Relaxed structures from a DFT study of F2 adsorbed on bare anatase TiO2(101)

They can include metastable forms and reference structures, such as a clean host or a free molecule. Learned potentials proposed many of the starting structures, and made any amorphous part.

A slab (F2O96Ti48), relaxed in r2SCAN+rVV10 with the first 36 atoms held:
146
Lattice="11.3252 0 0 0 10.2475 0 0 0 30" pbc="T T F"
O 3.773 1.525 5
O 7.548 1.525 5
O 11.323 1.525 5
O 1.885 6.649 5
O 5.661 6.649 5
O 9.436 6.649 5
O 1.886 3.627 5.66
O 5.661 3.627 5.66
O 9.436 3.627 5.66
O 3.773 8.751 5.66
O 7.548 8.751 5.66
O 11.323 8.751 5.66
Ti 3.774 3.12 5.878
Ti 7.549 3.12 5.878
Ti 11.324 3.12 5.878
Ti 1.886 8.243 5.878
Ti 5.661 8.243 5.878
Ti 9.436 8.243 5.878
Ti 3.773 0.345 6.408
Ti 7.548 0.345 6.408
Ti 11.323 0.345 6.408
O 3.773 5.083 6.402
O 7.548 5.083 6.402
O 11.323 5.083 6.402
Ti 1.885 5.469 6.408
Ti 5.66 5.469 6.408
Ti 9.435 5.469 6.408
O 1.886 10.207 6.402
O 5.661 10.207 6.402
O 9.436 10.207 6.402
O 3.773 2.171 7.378
O 7.549 2.171 7.378
O 11.324 2.171 7.378
O 1.886 7.295 7.378
O 5.661 7.295 7.378
O 9.436 7.295 7.378
O 1.885 5.039 8.453
O 5.66 5.04 8.451
O 9.436 5.039 8.451
O 3.774 10.164 8.451
O 7.548 10.164 8.451
O 11.323 10.164 8.451
Ti 3.773 1.669 9.321
Ti 7.548 1.669 9.321
Ti 11.323 1.669 9.321
Ti 1.886 6.79 9.321
Ti 5.661 6.792 9.322
Ti 9.436 6.792 9.322
O 1.886 2.069 9.371
O 5.661 2.07 9.37
O 9.436 2.07 9.37
O 3.773 7.192 9.371
O 7.548 7.192 9.37
O 11.324 7.192 9.371
O 3.773 3.564 9.945
O 7.548 3.564 9.945
O 11.323 3.564 9.945
O 1.886 8.688 9.941
O 5.661 8.688 9.942
O 9.436 8.688 9.942
Ti 1.886 3.949 9.996
Ti 5.66 3.95 9.991
Ti 9.436 3.95 9.991
Ti -0.001 9.073 9.989
Ti 3.773 9.074 9.99
Ti 7.548 9.074 9.989
O -0.001 0.608 10.844
O 3.772 0.608 10.844
O 7.548 0.608 10.844
O 1.886 5.73 10.846
O 5.661 5.731 10.845
O 9.436 5.731 10.845
O 1.885 3.522 11.966
O 5.66 3.525 11.961
O 9.436 3.525 11.962
O -0.001 8.65 11.956
O 3.772 8.65 11.958
O 7.549 8.65 11.959
Ti 3.773 0.187 12.812
Ti 7.548 0.186 12.812
Ti 11.323 0.187 12.811
Ti 1.887 5.304 12.813
Ti 5.661 5.309 12.814
Ti 9.436 5.308 12.814
O 1.885 0.572 12.864
O 5.661 0.574 12.858
O 9.435 0.574 12.858
O 3.773 5.694 12.862
O 7.549 5.695 12.861
O 11.324 5.694 12.86
O 3.773 2.064 13.444
O 7.548 2.066 13.439
O 11.323 2.064 13.444
O 1.886 7.189 13.435
O 5.661 7.189 13.434
O 9.436 7.189 13.434
Ti 1.885 2.463 13.501
Ti 5.66 2.467 13.485
Ti 9.435 2.466 13.486
Ti 0 7.589 13.478
Ti 3.773 7.59 13.481
Ti 7.549 7.591 13.482
O 3.778 9.344 14.347
O 7.549 9.345 14.35
O 11.317 9.343 14.346
O 1.886 4.221 14.354
O 5.663 4.221 14.352
O 9.437 4.22 14.354
O 1.884 1.967 15.448
O 5.662 1.97 15.433
O 9.432 1.968 15.436
O 3.776 7.096 15.429
O 7.548 7.094 15.431
O 11.323 7.093 15.427
Ti 1.889 3.802 16.392
Ti 5.661 3.802 16.396
Ti 9.438 3.802 16.397
O 3.776 4.195 16.385
O 7.549 4.191 16.391
O 11.323 4.19 16.393
Ti 0.002 8.92 16.382
Ti 3.767 8.927 16.388
Ti 7.547 8.922 16.392
O 1.884 9.323 16.367
O 5.661 9.315 16.388
O 9.437 9.319 16.388
Ti 5.66 1.024 16.933
Ti 9.421 1.025 16.938
Ti 0 6.147 16.929
Ti 7.549 6.147 16.932
Ti 3.774 6.151 16.93
Ti 1.899 1.029 16.972
O 1.886 5.648 17.149
O 3.776 0.518 17.159
O 7.546 0.518 17.16
O 11.318 0.521 17.164
O 5.662 5.645 17.156
O 9.437 5.644 17.155
O 1.902 2.648 17.811
O 5.659 2.626 17.805
O 9.433 2.626 17.808
O 7.55 7.75 17.803
O 0.003 7.751 17.796
O 3.765 7.754 17.8
F 1.32 0.109 19.058
F 2.371 10.178 20.026

A slab (F2O96Ti48), relaxed in r2SCAN+rVV10 with the first 36 atoms held:
146
Lattice="11.3252 0 0 0 10.2475 0 0 0 30" pbc="T T F"
O 3.773 1.525 5
O 7.548 1.525 5
O 11.323 1.525 5
O 1.885 6.649 5
O 5.661 6.649 5
O 9.436 6.649 5
O 1.886 3.627 5.66
O 5.661 3.627 5.66
O 9.436 3.627 5.66
O 3.773 8.751 5.66
O 7.548 8.751 5.66
O 11.323 8.751 5.66
Ti 3.774 3.12 5.878
Ti 7.549 3.12 5.878
Ti 11.324 3.12 5.878
Ti 1.886 8.243 5.878
Ti 5.661 8.243 5.878
Ti 9.436 8.243 5.878
Ti 3.773 0.345 6.408
Ti 7.548 0.345 6.408
Ti 11.323 0.345 6.408
O 3.773 5.083 6.402
O 7.548 5.083 6.402
O 11.323 5.083 6.402
Ti 1.885 5.469 6.408
Ti 5.66 5.469 6.408
Ti 9.435 5.469 6.408
O 1.886 10.207 6.402
O 5.661 10.207 6.402
O 9.436 10.207 6.402
O 3.773 2.171 7.378
O 7.549 2.171 7.378
O 11.324 2.171 7.378
O 1.886 7.295 7.378
O 5.661 7.295 7.378
O 9.436 7.295 7.378
O 1.886 5.04 8.45
O 5.661 5.04 8.451
O 9.436 5.04 8.451
O 3.774 10.163 8.451
O 7.548 10.162 8.453
O 11.323 10.163 8.451
Ti 3.774 1.669 9.321
Ti 7.548 1.666 9.321
Ti 11.323 1.669 9.321
Ti 1.886 6.793 9.322
Ti 5.661 6.793 9.322
Ti 9.436 6.792 9.322
O 1.886 2.069 9.37
O 5.661 2.068 9.371
O 9.436 2.068 9.371
O 3.774 7.193 9.37
O 7.548 7.192 9.371
O 11.323 7.193 9.37
O 3.774 3.564 9.942
O 7.548 3.564 9.942
O 11.323 3.564 9.942
O 1.886 8.688 9.944
O 5.661 8.688 9.944
O 9.436 8.688 9.944
Ti 5.661 3.95 9.99
Ti 1.886 3.95 9.989
Ti 9.435 3.95 9.99
Ti 3.774 9.074 9.99
Ti 7.548 9.073 9.995
Ti 11.323 9.074 9.99
O 3.773 0.608 10.844
O 7.548 0.606 10.846
O 11.324 0.608 10.844
O 1.886 5.731 10.843
O 5.662 5.732 10.845
O 9.435 5.732 10.845
O 1.886 3.525 11.958
O 5.661 3.526 11.959
O 9.436 3.526 11.959
O 3.776 8.649 11.959
O 7.548 8.646 11.967
O 11.321 8.649 11.959
Ti 3.773 0.184 12.813
Ti 7.548 0.18 12.814
Ti 11.324 0.184 12.813
Ti 1.886 5.307 12.812
Ti 5.662 5.308 12.813
Ti 9.435 5.308 12.813
O 1.886 0.57 12.86
O 5.661 0.569 12.86
O 9.436 0.569 12.86
O 3.774 5.694 12.86
O 7.549 5.695 12.864
O 11.323 5.694 12.86
O 3.774 2.065 13.435
O 7.548 2.064 13.434
O 11.323 2.065 13.435
O 1.886 7.19 13.428
O 5.661 7.187 13.443
O 9.436 7.187 13.443
Ti 1.886 2.466 13.482
Ti 5.662 2.464 13.481
Ti 9.435 2.464 13.481
Ti 3.773 7.589 13.482
Ti 7.548 7.587 13.498
Ti 11.324 7.589 13.482
O 1.886 4.218 14.349
O 5.663 4.217 14.35
O 9.434 4.217 14.35
O 3.774 9.344 14.351
O 7.548 9.344 14.357
O 11.323 9.344 14.351
O 1.886 1.964 15.43
O 5.662 1.966 15.428
O 9.435 1.966 15.428
O 0.011 7.093 15.427
O 3.76 7.093 15.427
O 7.548 7.092 15.447
Ti 1.886 3.791 16.394
Ti 5.659 3.799 16.388
Ti 9.438 3.799 16.388
O 0.001 4.181 16.384
O 3.771 4.181 16.384
O 7.548 4.191 16.398
Ti 3.774 8.919 16.394
Ti 7.548 8.921 16.394
Ti 11.323 8.919 16.394
O 1.886 9.309 16.39
O 5.661 9.31 16.39
O 9.436 9.31 16.39
Ti 1.886 1.017 16.93
Ti 5.661 1.021 16.93
Ti 9.436 1.021 16.93
Ti 0.003 6.142 16.924
Ti 3.768 6.142 16.925
Ti 7.548 6.138 16.957
O 5.651 5.642 17.13
O 9.446 5.642 17.13
O 3.774 0.514 17.154
O 7.548 0.517 17.154
O 11.323 0.514 17.154
O 1.886 5.632 17.158
O 1.886 2.617 17.804
O 5.66 2.622 17.801
O 9.437 2.622 17.801
O 3.776 7.742 17.801
O 11.322 7.741 17.801
O 7.548 7.758 17.818
F 7.551 5.746 19.304
F 7.557 4.37 19.656

A slab (F2O96Ti48), relaxed in r2SCAN+rVV10 with the first 36 atoms held:
146
Lattice="11.3252 0 0 0 10.2475 0 0 0 30" pbc="T T F"
O 3.773 1.525 5
O 7.548 1.525 5
O 11.323 1.525 5
O 1.885 6.649 5
O 5.661 6.649 5
O 9.436 6.649 5
O 1.886 3.627 5.66
O 5.661 3.627 5.66
O 9.436 3.627 5.66
O 3.773 8.751 5.66
O 7.548 8.751 5.66
O 11.323 8.751 5.66
Ti 3.774 3.12 5.878
Ti 7.549 3.12 5.878
Ti 11.324 3.12 5.878
Ti 1.886 8.243 5.878
Ti 5.661 8.243 5.878
Ti 9.436 8.243 5.878
Ti 3.773 0.345 6.408
Ti 7.548 0.345 6.408
Ti 11.323 0.345 6.408
O 3.773 5.083 6.402
O 7.548 5.083 6.402
O 11.323 5.083 6.402
Ti 1.885 5.469 6.408
Ti 5.66 5.469 6.408
Ti 9.435 5.469 6.408
O 1.886 10.207 6.402
O 5.661 10.207 6.402
O 9.436 10.207 6.402
O 3.773 2.171 7.378
O 7.549 2.171 7.378
O 11.324 2.171 7.378
O 1.886 7.295 7.378
O 5.661 7.295 7.378
O 9.436 7.295 7.378
O 1.885 5.04 8.451
O 5.661 5.04 8.451
O 9.436 5.039 8.453
O 3.773 10.164 8.45
O 7.549 10.164 8.451
O 11.323 10.164 8.451
Ti 3.773 1.669 9.321
Ti 7.549 1.669 9.322
Ti 11.323 1.669 9.322
Ti 1.886 6.792 9.322
Ti 5.661 6.792 9.322
Ti 9.436 6.79 9.322
O 1.886 2.069 9.371
O 5.661 2.069 9.37
O 9.436 2.069 9.371
O 3.773 7.192 9.37
O 7.549 7.192 9.371
O 11.323 7.192 9.371
O 3.773 3.564 9.944
O 7.549 3.564 9.944
O 11.323 3.564 9.944
O 1.886 8.688 9.942
O 5.661 8.688 9.942
O 9.436 8.688 9.943
Ti 9.436 3.949 9.995
Ti 1.886 3.95 9.99
Ti 5.661 3.95 9.99
Ti 3.773 9.074 9.989
Ti 7.549 9.074 9.99
Ti 11.323 9.074 9.99
O 3.774 0.607 10.843
O 7.549 0.608 10.845
O 11.323 0.608 10.845
O 1.886 5.731 10.844
O 5.661 5.731 10.844
O 9.436 5.73 10.846
O 1.884 3.526 11.959
O 5.663 3.526 11.959
O 9.436 3.522 11.967
O 3.773 8.649 11.958
O 7.549 8.649 11.959
O 11.323 8.649 11.959
Ti 3.773 0.183 12.812
Ti 7.549 0.185 12.813
Ti 11.323 0.184 12.813
Ti 1.886 5.308 12.813
Ti 5.661 5.308 12.813
Ti 9.436 5.304 12.813
O 1.885 0.57 12.86
O 5.662 0.57 12.86
O 9.436 0.572 12.864
O 3.773 5.693 12.86
O 7.549 5.693 12.86
O 11.323 5.693 12.86
O 3.773 2.066 13.428
O 7.549 2.063 13.443
O 11.324 2.063 13.443
O 1.886 7.188 13.434
O 5.661 7.188 13.434
O 9.436 7.188 13.434
Ti 1.886 2.465 13.482
Ti 5.661 2.465 13.482
Ti 9.436 2.463 13.498
Ti 3.773 7.589 13.482
Ti 7.549 7.588 13.481
Ti 11.323 7.588 13.481
O 3.774 9.342 14.349
O 11.321 9.341 14.35
O 1.886 4.22 14.351
O 5.662 4.22 14.351
O 9.436 4.221 14.357
O 7.551 9.341 14.35
O 1.899 1.969 15.427
O 5.648 1.969 15.427
O 9.436 1.968 15.446
O 3.774 7.088 15.43
O 7.549 7.09 15.428
O 11.323 7.09 15.428
Ti 1.886 3.795 16.394
Ti 5.662 3.795 16.394
Ti 9.436 3.797 16.393
O 3.774 4.185 16.39
O 7.549 4.186 16.39
O 11.324 4.186 16.39
Ti 0 8.922 16.388
Ti 3.774 8.915 16.394
Ti 7.547 8.923 16.387
O 1.888 9.305 16.384
O 5.659 9.305 16.384
O 9.436 9.315 16.397
Ti 1.891 1.018 16.925
Ti 5.656 1.018 16.924
Ti 3.774 6.14 16.93
Ti 7.548 6.145 16.93
Ti 11.324 6.145 16.929
Ti 9.436 1.015 16.956
O 0.009 0.518 17.131
O 7.539 0.518 17.13
O 3.774 0.508 17.158
O 1.886 5.637 17.154
O 5.661 5.637 17.154
O 9.436 5.64 17.154
O 1.884 2.617 17.801
O 5.663 2.617 17.801
O 9.436 2.634 17.818
O 0 7.746 17.801
O 3.774 7.74 17.804
O 7.548 7.746 17.801
F 9.436 0.613 19.309
F 9.436 9.483 19.65

A slab (F2O96Ti48), relaxed in r2SCAN+rVV10 with the first 36 atoms held:
146
Lattice="11.3252 0 0 0 10.2475 0 0 0 30" pbc="T T F"
O 3.773 1.525 5
O 7.548 1.525 5
O 11.323 1.525 5
O 1.885 6.649 5
O 5.661 6.649 5
O 9.436 6.649 5
O 1.886 3.627 5.66
O 5.661 3.627 5.66
O 9.436 3.627 5.66
O 3.773 8.751 5.66
O 7.548 8.751 5.66
O 11.323 8.751 5.66
Ti 3.774 3.12 5.878
Ti 7.549 3.12 5.878
Ti 11.324 3.12 5.878
Ti 1.886 8.243 5.878
Ti 5.661 8.243 5.878
Ti 9.436 8.243 5.878
Ti 3.773 0.345 6.408
Ti 7.548 0.345 6.408
Ti 11.323 0.345 6.408
O 3.773 5.083 6.402
O 7.548 5.083 6.402
O 11.323 5.083 6.402
Ti 1.885 5.469 6.408
Ti 5.66 5.469 6.408
Ti 9.435 5.469 6.408
O 1.886 10.207 6.402
O 5.661 10.207 6.402
O 9.436 10.207 6.402
O 3.773 2.171 7.378
O 7.549 2.171 7.378
O 11.324 2.171 7.378
O 1.886 7.295 7.378
O 5.661 7.295 7.378
O 9.436 7.295 7.378
O 5.657 5.038 8.447
O 7.55 10.167 8.447
O 1.886 5.035 8.469
O 9.437 5.04 8.45
O 3.772 10.168 8.451
O 11.324 10.166 8.457
Ti 3.77 1.675 9.319
Ti 7.549 1.676 9.318
Ti 11.323 1.665 9.318
Ti 1.885 6.774 9.314
Ti 5.661 6.797 9.319
Ti 9.44 6.794 9.321
O 1.884 2.072 9.375
O 5.659 2.073 9.368
O 9.437 2.072 9.369
O 0.002 7.193 9.372
O 3.77 7.189 9.375
O 7.55 7.192 9.369
O -0.001 3.564 9.948
O 7.549 3.566 9.95
O 1.886 8.689 9.937
O 5.66 8.689 9.933
O 9.439 8.689 9.94
O 3.769 3.564 9.958
Ti 1.88 3.936 10.038
Ti 5.659 3.953 9.987
Ti 9.44 3.952 9.993
Ti 0.005 9.07 10.005
Ti 3.767 9.072 9.986
Ti 7.551 9.073 9.981
O 3.759 0.62 10.845
O 7.549 0.614 10.838
O 5.664 5.732 10.834
O 9.452 5.735 10.842
O 0.006 0.615 10.851
O 1.873 5.73 10.859
O 3.771 8.668 11.945
O 7.551 8.663 11.944
O 1.87 3.518 12.017
O 5.648 3.532 11.961
O 9.458 3.53 11.958
O 0.005 8.661 11.969
Ti 3.769 0.212 12.799
Ti 7.548 0.204 12.796
Ti 11.317 0.205 12.806
Ti 1.896 5.29 12.795
Ti 5.664 5.326 12.804
Ti 9.433 5.319 12.815
O 3.779 5.718 12.827
O 7.544 5.718 12.826
O 1.882 0.599 12.9
O 5.656 0.593 12.85
O 9.436 0.59 12.861
O 0.008 5.672 12.928
O 7.545 2.075 13.428
O 1.888 7.198 13.434
O 5.665 7.208 13.41
O 9.441 7.198 13.422
O 3.77 2.062 13.505
O 11.319 2.083 13.478
Ti 5.659 2.482 13.486
Ti 9.426 2.49 13.492
Ti 0.011 7.588 13.506
Ti 3.769 7.595 13.456
Ti 7.551 7.599 13.461
Ti 1.878 2.44 13.631
O 5.661 4.247 14.348
O 9.327 4.239 14.332
O 3.761 9.359 14.328
O 7.553 9.357 14.33
O 11.324 9.367 14.347
O 2.022 4.256 14.38
O 5.71 2.006 15.43
O 9.444 2.026 15.45
O 3.82 7.128 15.397
O 7.543 7.104 15.41
O 11.313 7.163 15.452
O 1.802 2.085 15.598
O 11.303 4.353 15.893
Ti 1.948 3.851 16.312
Ti 3.81 8.978 16.325
Ti 11.286 8.967 16.344
O 5.672 9.325 16.324
Ti 5.654 3.817 16.391
Ti 9.361 3.816 16.438
O 3.782 4.215 16.398
O 7.552 4.195 16.396
Ti 7.543 8.937 16.352
O 9.425 9.324 16.354
O 1.881 9.403 16.388
Ti 5.68 1.048 16.925
Ti 9.409 1.043 16.936
Ti 3.794 6.221 16.917
Ti 7.552 6.186 16.927
O 1.922 5.753 17.041
Ti 0.021 6.213 17.004
O 3.823 0.55 17.068
O 11.273 0.576 17.11
O 5.675 5.66 17.137
O 9.431 5.672 17.123
O 7.534 0.499 17.154
Ti 1.883 0.866 17.231
O 0.104 4.082 17.326
O 5.661 2.648 17.797
O 9.265 2.607 17.827
O 3.792 7.816 17.761
O 7.543 7.777 17.785
O 11.319 7.808 17.808
F 2.227 2.73 17.906
F 1.859 0.436 18.944
